Relaxed structures from a DFT study of Mg substituting for Si at the Σ11 (113)[1-10] symmetric tilt grain boundary in fluorite CoSi2

They can include metastable forms and reference structures, such as a clean host or a free molecule. Learned potentials proposed many of the starting structures, and made any amorphous part.

A slab (60 Co, 1 Mg and 119 Si atoms, net moment 1.8 μB), relaxed in r2SCAN with the first 26 atoms held:
180
Lattice="9.3966 6.233 0 -5.638 6.233 0 0 0 36.9" pbc="T T F"
Si 1.898 6.158 16.86
Si 3.777 12.391 16.86
Si -1.894 6.297 16.988
Si 5.623 6.297 16.988
Co -0.006 2.196 17.152
Co 1.874 8.429 17.152
Si -3.769 4.502 17.34
Si 3.748 4.502 17.34
Si -0.004 4.662 17.339
Si 1.875 10.895 17.339
Co -3.834 6.801 18.39
Co 3.683 6.801 18.39
Co 0.057 6.857 18.439
Co 7.574 6.857 18.439
Si -1.757 2.994 18.504
Si 1.75 2.966 18.503
Si 0.123 9.226 18.504
Si 3.63 9.199 18.503
Si -3.775 4.689 19.567
Si 3.742 4.689 19.567
Si 0.009 4.753 19.599
Si 1.889 10.986 19.599
Si -1.894 6.41 19.857
Si 5.624 6.41 19.857
Si 0.006 0.122 19.954
Si 1.886 6.355 19.954
Si -0.045 3.308 6.503
Si 1.834 9.542 6.502
Co 0.043 5.592 6.836
Co 7.561 5.593 6.836
Si 0.107 7.9 7.226
Si 7.625 7.9 7.226
Si 1.733 1.738 7.258
Si 3.612 7.972 7.258
Si -1.783 6.137 7.972
Si 5.735 6.137 7.972
Si -5.604 6.228 7.971
Si 1.913 6.228 7.971
Co -1.922 8.365 8.243
Co 5.595 8.365 8.242
Co -0.019 2.237 8.615
Co 1.861 8.47 8.614
Si -3.781 4.382 8.699
Si 3.736 4.382 8.699
Si 0.026 4.478 8.771
Si 1.905 10.711 8.771
Si -1.976 2.723 9.588
Si 1.93 2.734 9.623
Si -0.097 8.956 9.588
Si 3.809 8.967 9.623
Co -1.923 5.003 9.905
Co 1.917 5.004 9.946
Co 5.594 5.004 9.905
Co 3.797 11.237 9.946
Si -1.897 7.276 10.334
Si 5.621 7.276 10.334
Si -0.006 0.996 10.457
Si 1.873 7.229 10.457
Si -0.017 5.571 11.12
Si 7.501 5.571 11.12
Si -3.75 5.572 11.176
Si 3.767 5.572 11.176
Co 1.9 1.593 11.616
Co -0.039 7.819 11.599
Co 3.779 7.826 11.616
Co 7.478 7.819 11.598
Si -1.896 3.874 11.955
Si 1.89 3.88 11.966
Si 5.621 3.874 11.955
Si 3.769 10.113 11.966
Si -0.014 2.16 12.794
Si -1.883 8.397 12.834
Si 1.866 8.394 12.794
Si 5.634 8.397 12.834
Co -0.008 4.467 13.11
Co 1.871 10.7 13.11
Co -3.758 4.453 13.177
Co 3.759 4.453 13.177
Si -3.767 6.714 13.621
Si 0 6.716 13.613
Si 3.751 6.714 13.621
Si 7.517 6.716 13.613
Si -1.876 5.024 14.346
Si 1.865 5.026 14.338
Si 5.642 5.025 14.346
Si 3.744 11.259 14.338
Co -0.007 1.048 14.874
Co -1.88 7.261 14.885
Co 1.873 7.281 14.874
Co 5.637 7.261 14.885
Si 3.762 3.315 15.136
Si -0.011 3.357 15.059
Si 5.642 9.548 15.136
Si 1.868 9.591 15.059
Si 1.946 1.595 16.057
Si 3.825 7.828 16.057
Si -0.081 7.85 16.075
Si 7.436 7.85 16.076
Co -1.856 3.929 16.399
Co 1.845 3.88 16.38
Co 5.661 3.929 16.399
Co 3.724 10.113 16.38
Co 1.869 4.015 20.517
Co -1.876 4.078 20.497
Co 5.641 4.078 20.498
Co 3.747 10.248 20.519
Si 1.879 1.738 20.763
Si -0.007 7.998 20.759
Si 3.757 7.971 20.761
Si 7.516 7.999 20.758
Si -0.012 3.449 21.744
Si 3.765 3.458 21.744
Si 1.864 9.687 21.749
Si 5.645 9.689 21.738
Co -1.883 7.415 21.934
Co 5.639 7.411 21.924
Co -0.001 1.178 21.956
Co 1.873 7.413 21.951
Si -1.887 5.171 22.517
Si 1.881 5.163 22.509
Si 5.631 5.168 22.521
Si 3.75 11.395 22.511
Si 3.761 6.844 23.194
Si -3.756 6.853 23.219
Si -0.008 6.861 23.23
Si 7.512 6.857 23.221
Co -3.768 4.592 23.713
Co 0.002 4.599 23.697
Co 3.758 4.591 23.721
Co 1.868 10.831 23.713
Si 0.001 2.299 24.023
Si -1.889 8.523 24.034
Si 1.865 8.532 24.017
Si 5.632 8.52 24.018
Si -1.875 4.019 24.87
Si 1.871 4.01 24.884
Si 5.636 4.023 24.92
Si 3.749 10.249 24.878
Co 3.735 7.935 25.205
Co 0.002 7.978 25.25
Co 7.527 7.972 25.235
Co 1.861 1.718 25.251
Si -3.778 5.715 25.69
Si 0.03 5.723 25.675
Si 3.748 5.699 25.712
Si 7.533 5.726 25.687
Si 5.631 7.412 26.42
Si -0.02 1.188 26.505
Si -1.871 7.427 26.465
Si 1.865 7.396 26.47
Co 1.852 5.111 26.924
Co -1.839 5.171 26.863
Co 5.675 5.183 26.932
Co 3.728 11.388 26.934
Si 3.741 9.087 27.127
Si 1.858 2.82 27.212
Si -1.875 2.881 27.224
Si 0.01 9.081 27.287
Si -3.694 4.623 28.01
Si 3.829 4.586 28.06
Si 1.813 10.786 28.141
Si -0.097 4.599 28.167
Co 5.583 8.618 28.339
Co -1.927 8.565 28.469
Co 1.961 8.556 28.468
Co -0.042 2.326 28.571
Si 1.951 6.334 28.844
Si -0.015 0.081 28.922
Si -1.974 6.301 28.863
Si 5.625 6.354 28.934
Co 1.86 4.002 29.226
Co 3.782 10.221 29.209
Si 7.397 8.066 29.572
Si 1.869 1.719 29.722
Si 3.809 7.971 29.695
Co -3.814 5.69 30
Co 3.726 5.729 30.006
Mg 0.021 7.99 29.976
Si 5.78 9.733 30.422
Si 3.71 3.549 30.505

A slab (60 Co, 1 Mg and 119 Si atoms, net moment 1.2 μB), relaxed in r2SCAN with the first 26 atoms held:
180
Lattice="9.3966 6.233 0 -5.638 6.233 0 0 0 36.9" pbc="T T F"
Si 1.898 6.158 16.86
Si 3.777 12.391 16.86
Si -1.894 6.297 16.988
Si 5.623 6.297 16.988
Co -0.006 2.196 17.152
Co 1.874 8.429 17.152
Si -3.769 4.502 17.34
Si 3.748 4.502 17.34
Si -0.004 4.662 17.339
Si 1.875 10.895 17.339
Co -3.834 6.801 18.39
Co 3.683 6.801 18.39
Co 0.057 6.857 18.439
Co 7.574 6.857 18.439
Si -1.757 2.994 18.504
Si 1.75 2.966 18.503
Si 0.123 9.226 18.504
Si 3.63 9.199 18.503
Si -3.775 4.689 19.567
Si 3.742 4.689 19.567
Si 0.009 4.753 19.599
Si 1.889 10.986 19.599
Si -1.894 6.41 19.857
Si 5.624 6.41 19.857
Si 0.006 0.122 19.954
Si 1.886 6.355 19.954
Si 0.057 3.224 6.437
Mg 5.489 3.821 6.662
Co 0.013 5.43 6.886
Si 1.771 1.748 7.246
Si 7.564 8.224 7.174
Si 0.006 7.597 7.324
Si 3.776 7.82 7.365
Si 5.547 6.109 7.732
Si -1.833 6.107 7.973
Si 1.91 6.071 7.955
Si -5.336 6.224 8.038
Co -1.899 8.427 8.253
Co 1.876 8.408 8.264
Co 5.697 8.365 8.347
Co -0.057 2.15 8.626
Si -3.764 4.373 8.763
Si 3.709 4.444 8.775
Si 1.88 10.548 8.78
Si 0.001 4.411 8.851
Co 7.547 6.606 8.93
Si 1.9 2.751 9.64
Si -0.014 8.955 9.568
Si 3.76 8.969 9.587
Si -1.917 2.838 9.659
Co 5.658 5.051 9.87
Co 3.726 11.265 9.922
Co 1.888 5.021 10.002
Co -1.944 5.06 9.97
Si -1.889 7.318 10.34
Si 1.867 7.286 10.335
Si 5.564 7.284 10.391
Si 0.08 1.022 10.528
Si 7.493 5.521 11.193
Si -3.78 5.577 11.203
Si -0.02 5.603 11.15
Si 3.773 5.578 11.167
Co 7.492 7.78 11.54
Co 1.932 1.607 11.644
Co -0.007 7.86 11.561
Co 3.729 7.852 11.584
Si 5.623 3.9 11.937
Si -1.896 3.871 11.985
Si 1.89 3.88 11.996
Si 3.756 10.113 11.967
Si -0.003 2.167 12.804
Si -1.851 8.403 12.836
Si 1.859 8.392 12.801
Si 5.625 8.38 12.806
Co -0.016 4.46 13.127
Co 1.872 10.688 13.142
Co -3.768 4.431 13.172
Co 3.771 4.462 13.173
Si -3.754 6.709 13.634
Si 0 6.725 13.59
Si 3.743 6.729 13.598
Si 7.513 6.712 13.612
Si 1.87 5.029 14.339
Si -1.882 5.032 14.355
Si 5.645 5.028 14.353
Si 3.745 11.255 14.351
Co -0.014 1.046 14.865
Co -1.873 7.265 14.888
Co 1.87 7.275 14.874
Co 5.638 7.264 14.868
Si 3.765 3.317 15.136
Si -0.011 3.356 15.073
Si 5.637 9.544 15.139
Si 1.869 9.578 15.073
Si 3.823 7.827 16.048
Si 1.945 1.597 16.054
Si -0.079 7.849 16.079
Si 7.432 7.848 16.079
Co -1.858 3.928 16.399
Co 1.847 3.88 16.38
Co 5.66 3.932 16.402
Co 3.726 10.111 16.386
Co 1.869 4.015 20.517
Co -1.876 4.078 20.498
Co 5.641 4.078 20.498
Co 3.748 10.249 20.518
Si 1.879 1.738 20.76
Si -0.006 8 20.758
Si 3.758 7.971 20.759
Si 7.512 8 20.758
Si -0.013 3.453 21.745
Si 3.764 3.459 21.744
Si 1.867 9.686 21.745
Si 5.643 9.692 21.744
Co -0.004 1.18 21.95
Co -1.882 7.414 21.93
Co 1.876 7.413 21.949
Co 5.636 7.414 21.931
Si -1.887 5.17 22.52
Si 1.877 5.163 22.509
Si 5.63 5.17 22.52
Si 3.756 11.396 22.509
Si -3.757 6.848 23.204
Si 3.76 6.848 23.203
Si -0.006 6.861 23.22
Si 7.511 6.861 23.221
Co -3.765 4.593 23.724
Co -0.001 4.601 23.704
Co 3.753 4.593 23.724
Co 1.878 10.834 23.704
Si -0.01 2.301 24.013
Si -1.891 8.521 24.03
Si 1.87 8.534 24.013
Si 5.626 8.521 24.03
Si -1.874 4.027 24.89
Si 1.869 4.009 24.887
Si 5.643 4.027 24.89
Si 3.748 10.242 24.887
Co 1.844 1.704 25.225
Co 3.723 7.937 25.224
Co 0.012 7.976 25.238
Co 7.529 7.976 25.238
Si -3.77 5.705 25.711
Si 0.033 5.728 25.675
Si 3.747 5.705 25.711
Si 7.55 5.728 25.675
Si -1.886 7.408 26.418
Si 5.632 7.407 26.418
Si -0.024 1.167 26.505
Si 1.856 7.4 26.505
Co 1.842 5.125 26.946
Co -1.815 5.177 26.904
Co 5.703 5.177 26.904
Co 3.721 11.358 26.946
Si 1.808 2.824 27.176
Si -1.876 2.875 27.232
Si 0.004 9.108 27.232
Si 3.688 9.057 27.175
Si -3.681 4.613 28.012
Si 3.837 4.613 28.012
Si -0.068 4.551 28.167
Si 1.812 10.784 28.166
Co -1.944 8.599 28.337
Co 5.573 8.599 28.337
Co -0.043 2.299 28.575
Co 1.837 8.532 28.575
Si 0.01 0.06 28.933
Si -1.862 6.331 28.938
Si 1.89 6.294 28.933
Si 5.656 6.331 28.938
Co 1.913 3.967 29.229
Co 3.792 10.2 29.229
Si 1.911 1.695 29.65
Si 3.791 7.928 29.65
Si -0.124 8.046 29.569
Si 7.393 8.046 29.569
Co -3.761 5.687 29.964
Co 3.756 5.688 29.964
Si 3.923 3.505 30.415
Si 5.802 9.738 30.415

A slab (60 Co and 120 Si atoms, net moment 1.2 μB), relaxed in r2SCAN with the first 26 atoms held:
180
Lattice="9.3966 6.233 0 -5.638 6.233 0 0 0 36.9" pbc="T T F"
Si 1.898 6.158 16.86
Si 3.777 12.391 16.86
Si -1.894 6.297 16.988
Si 5.623 6.297 16.988
Co -0.006 2.196 17.152
Co 1.874 8.429 17.152
Si -3.769 4.502 17.34
Si 3.748 4.502 17.34
Si -0.004 4.662 17.339
Si 1.875 10.895 17.339
Co -3.834 6.801 18.39
Co 3.683 6.801 18.39
Co 0.057 6.857 18.439
Co 7.574 6.857 18.439
Si -1.757 2.994 18.504
Si 1.75 2.966 18.503
Si 0.123 9.226 18.504
Si 3.63 9.199 18.503
Si -3.775 4.689 19.567
Si 3.742 4.689 19.567
Si 0.009 4.753 19.599
Si 1.889 10.986 19.599
Si -1.894 6.41 19.857
Si 5.624 6.41 19.857
Si 0.006 0.122 19.954
Si 1.886 6.355 19.954
Si 0.146 3.153 6.415
Co -0.004 5.347 6.82
Si 0.021 7.514 6.939
Si 7.601 8.202 7.121
Si -0.067 9.773 7.15
Si 1.863 1.683 7.262
Si 3.774 7.739 7.318
Si 5.46 5.967 7.811
Si -5.286 6.135 7.967
Si 1.817 6.066 7.962
Si -1.766 6.195 7.965
Co 1.823 8.369 8.201
Co 5.712 8.295 8.306
Co -1.78 8.508 8.253
Co -0.011 2.063 8.584
Co 7.556 6.456 8.617
Si -3.79 4.301 8.735
Si -0.002 4.334 8.802
Si 3.716 4.48 8.811
Si 1.888 10.488 8.768
Si 3.757 8.918 9.542
Si 1.925 2.724 9.612
Si 0.018 8.95 9.636
Si -1.881 2.733 9.656
Co -1.955 5.022 9.876
Co 5.699 5.059 9.934
Co 3.704 11.235 9.909
Co 1.875 5.002 9.973
Si -1.875 7.296 10.322
Si 1.863 7.269 10.317
Si 5.636 7.297 10.411
Si 0.016 1 10.523
Si -0.036 5.573 11.119
Si -3.788 5.555 11.156
Si 3.771 5.576 11.171
Si 7.518 5.593 11.202
Co 1.927 1.584 11.608
Co -0.003 7.828 11.57
Co 3.731 7.843 11.559
Co 7.499 7.852 11.666
Si -1.893 3.902 11.961
Si 1.893 3.863 11.978
Si 5.634 3.889 11.962
Si 3.749 10.108 11.953
Si 0.022 2.17 12.819
Si -1.859 8.391 12.822
Si 1.868 8.392 12.795
Si 5.603 8.389 12.826
Co -0.005 4.471 13.112
Co 1.878 10.693 13.14
Co -3.772 4.446 13.153
Co 3.766 4.451 13.166
Si -3.753 6.712 13.619
Si 0.005 6.721 13.597
Si 3.742 6.724 13.59
Si 7.514 6.715 13.648
Si -1.881 5.026 14.344
Si 1.873 5.029 14.337
Si 3.75 11.26 14.347
Si 5.641 5.031 14.354
Co 0.005 1.044 14.876
Co -1.873 7.263 14.882
Co 1.875 7.276 14.873
Co 5.623 7.264 14.882
Si 3.765 3.314 15.133
Si -0.01 3.36 15.066
Si 1.87 9.58 15.07
Si 5.637 9.551 15.131
Si 1.951 1.598 16.058
Si -0.079 7.848 16.075
Si 3.82 7.829 16.059
Si 7.433 7.852 16.071
Co -1.857 3.93 16.396
Co 1.847 3.881 16.378
Co 5.659 3.93 16.401
Co 3.726 10.114 16.384
Co 1.869 4.016 20.517
Co -1.876 4.079 20.499
Co 5.641 4.078 20.498
Co 3.748 10.249 20.517
Si 1.879 1.738 20.76
Si -0.006 7.999 20.758
Si 3.759 7.971 20.759
Si 7.512 8 20.758
Si -0.013 3.453 21.745
Si 3.764 3.459 21.744
Si 1.866 9.686 21.745
Si 5.644 9.692 21.744
Co -0.003 1.18 21.95
Co -1.881 7.414 21.931
Co 1.876 7.413 21.95
Co 5.636 7.415 21.93
Si -1.887 5.171 22.521
Si 1.877 5.163 22.509
Si 5.63 5.17 22.52
Si 3.757 11.396 22.509
Si -3.757 6.848 23.203
Si 3.76 6.848 23.203
Si -0.006 6.861 23.221
Si 7.511 6.861 23.221
Co -3.765 4.593 23.724
Co -0.001 4.601 23.704
Co 3.753 4.593 23.724
Co 1.878 10.834 23.704
Si -0.01 2.301 24.013
Si -1.891 8.521 24.03
Si 1.87 8.534 24.013
Si 5.626 8.521 24.03
Si -1.874 4.027 24.89
Si 1.869 4.009 24.887
Si 5.643 4.027 24.89
Si 3.748 10.242 24.887
Co 1.844 1.705 25.224
Co 3.723 7.937 25.224
Co 0.012 7.976 25.238
Co 7.53 7.976 25.238
Si -3.77 5.705 25.711
Si 0.033 5.728 25.675
Si 3.747 5.705 25.711
Si 7.55 5.728 25.675
Si -1.885 7.408 26.418
Si 5.632 7.408 26.418
Si -0.024 1.167 26.505
Si 1.856 7.4 26.505
Co 1.842 5.126 26.947
Co -1.815 5.177 26.904
Co 5.703 5.177 26.904
Co 3.721 11.359 26.946
Si 1.809 2.824 27.175
Si -1.875 2.875 27.232
Si 0.004 9.108 27.232
Si 3.688 9.057 27.175
Si -3.681 4.613 28.012
Si 3.837 4.613 28.012
Si -0.067 4.551 28.167
Si 1.812 10.784 28.167
Co -1.944 8.6 28.337
Co 5.573 8.6 28.337
Co -0.042 2.299 28.575
Co 1.837 8.533 28.575
Si 0.011 0.061 28.933
Si -1.862 6.331 28.938
Si 1.89 6.294 28.933
Si 5.656 6.331 28.938
Co 1.913 3.968 29.229
Co 3.792 10.201 29.229
Si 1.911 1.695 29.65
Si 3.791 7.928 29.65
Si -0.124 8.047 29.569
Si 7.393 8.047 29.569
Co -3.761 5.688 29.964
Co 3.756 5.688 29.964
Si 3.923 3.506 30.415
Si 5.802 9.739 30.415

A slab (60 Co, 1 Mg and 119 Si atoms, net moment 0.4 μB), relaxed in r2SCAN with the first 26 atoms held:
180
Lattice="9.3966 6.233 0 -5.638 6.233 0 0 0 36.9" pbc="T T F"
Si 1.898 6.158 16.86
Si 3.777 12.391 16.86
Si -1.894 6.297 16.988
Si 5.623 6.297 16.988
Co -0.006 2.196 17.152
Co 1.874 8.429 17.152
Si -3.769 4.502 17.34
Si 3.748 4.502 17.34
Si -0.004 4.662 17.339
Si 1.875 10.895 17.339
Co -3.834 6.801 18.39
Co 3.683 6.801 18.39
Co 0.057 6.857 18.439
Co 7.574 6.857 18.439
Si -1.757 2.994 18.504
Si 1.75 2.966 18.503
Si 0.123 9.226 18.504
Si 3.63 9.199 18.503
Si -3.775 4.689 19.567
Si 3.742 4.689 19.567
Si 0.009 4.753 19.599
Si 1.889 10.986 19.599
Si -1.894 6.41 19.857
Si 5.624 6.41 19.857
Si 0.006 0.122 19.954
Si 1.886 6.355 19.954
Si -0.046 3.308 6.503
Si 1.834 9.541 6.503
Co 0.043 5.592 6.836
Co 7.56 5.592 6.836
Si 0.108 7.9 7.226
Si 7.625 7.9 7.226
Si 1.734 1.737 7.259
Si 3.613 7.97 7.259
Si -1.784 6.137 7.973
Si 5.734 6.137 7.972
Si -5.604 6.227 7.971
Si 1.913 6.227 7.971
Co -1.922 8.365 8.243
Co 5.595 8.365 8.243
Co -0.018 2.236 8.614
Co 1.861 8.47 8.615
Si -3.781 4.382 8.699
Si 3.736 4.382 8.699
Si 0.026 4.477 8.771
Si 1.906 10.71 8.771
Si -1.976 2.722 9.588
Si 1.93 2.734 9.624
Si -0.096 8.955 9.588
Si 3.81 8.967 9.623
Co -1.923 5.003 9.906
Co 1.917 5.003 9.946
Co 5.594 5.003 9.905
Co 3.797 11.236 9.946
Si -1.897 7.275 10.334
Si 5.621 7.275 10.334
Si -0.006 0.995 10.457
Si 1.873 7.228 10.457
Si -0.017 5.571 11.121
Si 7.501 5.571 11.121
Si -3.75 5.571 11.176
Si 3.768 5.572 11.176
Co 1.9 1.592 11.616
Co -0.039 7.818 11.599
Co 3.779 7.826 11.616
Co 7.478 7.818 11.599
Si -1.896 3.873 11.955
Si 1.89 3.879 11.966
Si 5.622 3.873 11.955
Si 3.769 10.113 11.966
Si -0.014 2.16 12.794
Si -1.883 8.397 12.834
Si 1.866 8.393 12.794
Si 5.634 8.396 12.834
Co -0.008 4.466 13.11
Co 1.871 10.699 13.11
Co -3.758 4.452 13.177
Co 3.759 4.452 13.177
Si -3.767 6.714 13.621
Si 0 6.715 13.613
Si 3.751 6.714 13.621
Si 7.517 6.715 13.613
Si -1.875 5.024 14.346
Si 1.865 5.026 14.338
Si 5.642 5.024 14.346
Si 3.744 11.259 14.338
Co -0.007 1.048 14.874
Co -1.88 7.261 14.885
Co 1.873 7.281 14.874
Co 5.638 7.261 14.885
Si 3.762 3.315 15.136
Si -0.011 3.357 15.059
Si 5.642 9.548 15.136
Si 1.869 9.59 15.059
Si 1.946 1.595 16.058
Si 3.825 7.828 16.057
Si -0.081 7.85 16.075
Si 7.436 7.85 16.075
Co -1.856 3.929 16.4
Co 1.845 3.879 16.38
Co 5.661 3.929 16.4
Co 3.724 10.113 16.381
Co 1.868 4.016 20.517
Co -1.873 4.081 20.502
Co 5.639 4.076 20.497
Co 3.747 10.248 20.515
Si 1.882 1.738 20.761
Si -0.01 7.999 20.758
Si 3.752 7.971 20.758
Si 7.515 8.002 20.757
Si 3.761 3.459 21.75
Si 1.866 9.68 21.739
Si 5.645 9.692 21.737
Si -0.01 3.463 21.761
Co -1.881 7.413 21.938
Co 5.634 7.414 21.922
Co 0.002 1.185 21.95
Co 1.869 7.41 21.952
Si -1.872 5.172 22.529
Si 1.878 5.161 22.511
Si 5.623 5.171 22.514
Si 3.755 11.4 22.503
Si 3.759 6.846 23.188
Si -3.757 6.862 23.228
Si -0.009 6.863 23.233
Si 7.512 6.855 23.201
Co -3.761 4.598 23.709
Co 0.018 4.606 23.739
Co 3.747 4.598 23.729
Co 1.867 10.829 23.694
Si -0.001 2.3 24.017
Si -1.89 8.525 24.034
Si 1.86 8.531 24.014
Si 5.63 8.523 24.014
Si -1.881 4.019 24.876
Si 5.639 4.018 24.883
Si 1.882 4.054 24.944
Si 3.748 10.24 24.857
Co 3.729 7.929 25.201
Co 7.526 7.966 25.209
Co 1.858 1.746 25.263
Co -0.006 7.979 25.257
Si -3.779 5.718 25.686
Si 0.044 5.726 25.713
Si 3.764 5.694 25.712
Si 7.541 5.724 25.661
Si 1.868 7.417 26.448
Si 5.64 7.379 26.402
Si -0.032 1.161 26.48
Si -1.881 7.407 26.451
Co 5.724 5.116 26.924
Co -1.839 5.158 26.89
Co 3.713 11.358 26.903
Co 1.884 5.231 27.062
Si 3.72 9.066 27.134
Si -1.897 2.845 27.205
Si 1.85 2.82 27.204
Si 0.049 9.059 27.274
Si 3.831 4.492 27.967
Si -3.701 4.604 27.985
Si -0.112 4.502 28.136
Si 1.822 10.68 28.158
Co 5.573 8.612 28.295
Co -0.079 2.265 28.532
Co -1.897 8.533 28.453
Co 1.966 8.371 28.572
Si 0.02 0.057 28.905
Si -1.908 6.291 28.918
Si 5.618 6.324 28.902
Co 1.848 3.884 29.177
Co 3.78 10.236 29.177
Si 1.286 6.145 29.269
Co 3.437 6.011 29.51
Si -0.063 8.041 29.587
Si 7.358 7.969 29.551
Si 1.863 1.663 29.677
Si 3.925 8.091 29.88
Co -3.765 5.632 29.966
Si 5.786 9.654 30.448
Mg 4.014 3.855 30.634

A slab (60 Co, 1 Mg and 119 Si atoms, net moment 1.2 μB), relaxed in r2SCAN with the first 26 atoms held:
180
Lattice="9.3966 6.233 0 -5.638 6.233 0 0 0 36.9" pbc="T T F"
Si 1.898 6.158 16.86
Si 3.777 12.391 16.86
Si -1.894 6.297 16.988
Si 5.623 6.297 16.988
Co -0.006 2.196 17.152
Co 1.874 8.429 17.152
Si -3.769 4.502 17.34
Si 3.748 4.502 17.34
Si -0.004 4.662 17.339
Si 1.875 10.895 17.339
Co -3.834 6.801 18.39
Co 3.683 6.801 18.39
Co 0.057 6.857 18.439
Co 7.574 6.857 18.439
Si -1.757 2.994 18.504
Si 1.75 2.966 18.503
Si 0.123 9.226 18.504
Si 3.63 9.199 18.503
Si -3.775 4.689 19.567
Si 3.742 4.689 19.567
Si 0.009 4.753 19.599
Si 1.889 10.986 19.599
Si -1.894 6.41 19.857
Si 5.624 6.41 19.857
Si 0.006 0.122 19.954
Si 1.886 6.355 19.954
Si -0.49 3.757 6.526
Si 1.981 9.621 6.505
Co 7.685 5.705 6.753
Co -0.294 5.919 7.025
Si 0.187 8.158 7.143
Si 7.465 7.971 7.16
Si 1.865 1.731 7.285
Si 3.542 7.962 7.348
Si -2.242 5.881 7.955
Si -5.576 6.242 7.99
Si 5.834 6.186 7.959
Si 1.746 6.392 8.014
Mg 3.719 4.404 8.114
Co -1.825 8.037 8.185
Co 0.002 2.29 8.293
Co 5.558 8.363 8.338
Co 1.801 8.689 8.726
Si 2.019 10.876 8.69
Si -3.803 4.345 8.787
Si -0.022 4.533 8.803
Si -1.919 2.701 9.572
Si 1.95 2.753 9.556
Si -0.231 8.891 9.604
Si 3.809 8.997 9.673
Co 5.708 4.913 9.858
Co 1.882 5.037 9.895
Co -1.917 4.942 10.035
Co 3.806 11.32 9.968
Si 0.006 1.118 10.346
Si 5.633 7.229 10.35
Si -1.915 7.213 10.371
Si 1.873 7.253 10.455
Si 3.796 5.541 11.088
Si -0.003 5.559 11.141
Si 7.522 5.577 11.139
Si -3.757 5.583 11.22
Co 1.876 1.628 11.576
Co -0.051 7.802 11.619
Co 3.793 7.809 11.622
Co 7.501 7.809 11.578
Si 1.895 3.912 11.924
Si 5.612 3.864 11.947
Si -1.887 3.839 12.018
Si 3.781 10.113 11.977
Si -0.008 2.16 12.791
Si -1.901 8.402 12.823
Si 1.867 8.379 12.799
Si 5.649 8.394 12.828
Co 0.008 4.462 13.129
Co 1.871 10.682 13.103
Co -3.758 4.453 13.201
Co 3.76 4.465 13.154
Si -3.77 6.73 13.602
Si 0 6.71 13.63
Si 3.753 6.71 13.622
Si 7.522 6.709 13.6
Si 1.878 5.026 14.338
Si 5.644 5.021 14.339
Si 3.741 11.257 14.342
Si -1.871 5.029 14.359
Co -0.009 1.043 14.873
Co -1.884 7.27 14.881
Co 1.874 7.279 14.878
Co 5.644 7.256 14.878
Si 3.759 3.323 15.124
Si -0.007 3.351 15.065
Si 5.642 9.539 15.147
Si 1.867 9.586 15.06
Si 1.944 1.595 16.056
Si 3.829 7.827 16.055
Si 7.437 7.846 16.079
Si -0.084 7.853 16.075
Co -1.856 3.927 16.403
Co 1.846 3.879 16.382
Co 5.66 3.931 16.395
Co 3.724 10.112 16.383
Co 1.869 4.016 20.517
Co -1.877 4.078 20.499
Co 5.641 4.078 20.499
Co 3.748 10.249 20.518
Si 1.878 1.738 20.759
Si -0.006 7.999 20.758
Si 3.758 7.971 20.759
Si 7.511 8 20.758
Si -0.013 3.454 21.746
Si 3.764 3.459 21.745
Si 1.866 9.686 21.745
Si 5.643 9.692 21.744
Co -0.004 1.181 21.949
Co -1.882 7.415 21.93
Co 1.876 7.413 21.95
Co 5.636 7.415 21.931
Si -1.888 5.171 22.521
Si 1.877 5.164 22.509
Si 5.629 5.171 22.52
Si 3.756 11.397 22.509
Si -3.758 6.849 23.203
Si 3.76 6.849 23.203
Si -0.007 6.862 23.221
Si 7.511 6.862 23.22
Co -3.765 4.594 23.724
Co -0.002 4.602 23.704
Co 3.752 4.594 23.724
Co 1.878 10.835 23.704
Si -0.01 2.302 24.013
Si -1.892 8.521 24.029
Si 1.869 8.535 24.013
Si 5.626 8.521 24.029
Si -1.875 4.028 24.89
Si 1.868 4.01 24.887
Si 5.643 4.028 24.89
Si 3.748 10.243 24.887
Co 1.843 1.705 25.224
Co 3.722 7.938 25.224
Co 0.012 7.976 25.238
Co 7.529 7.976 25.238
Si -3.77 5.706 25.711
Si 0.032 5.729 25.675
Si 3.747 5.706 25.711
Si 7.55 5.729 25.675
Si -1.886 7.408 26.418
Si 5.631 7.408 26.417
Si -0.024 1.167 26.505
Si 1.855 7.4 26.505
Co 1.842 5.126 26.947
Co -1.815 5.177 26.904
Co 5.702 5.177 26.904
Co 3.721 11.359 26.946
Si 1.808 2.825 27.175
Si -1.876 2.876 27.232
Si 0.003 9.109 27.232
Si 3.687 9.058 27.175
Si -3.681 4.613 28.012
Si 3.836 4.613 28.012
Si -0.068 4.551 28.167
Si 1.811 10.784 28.167
Co -1.945 8.6 28.337
Co 5.573 8.6 28.337
Co -0.043 2.299 28.575
Co 1.836 8.532 28.575
Si 0.01 0.061 28.933
Si -1.862 6.332 28.938
Si 1.89 6.294 28.933
Si 5.655 6.332 28.938
Co 1.912 3.968 29.23
Co 3.791 10.201 29.229
Si 1.911 1.695 29.65
Si 3.79 7.928 29.65
Si -0.125 8.047 29.569
Si 7.393 8.047 29.569
Co -3.762 5.688 29.964
Co 3.756 5.688 29.964
Si 3.922 3.505 30.415
Si 5.801 9.738 30.415
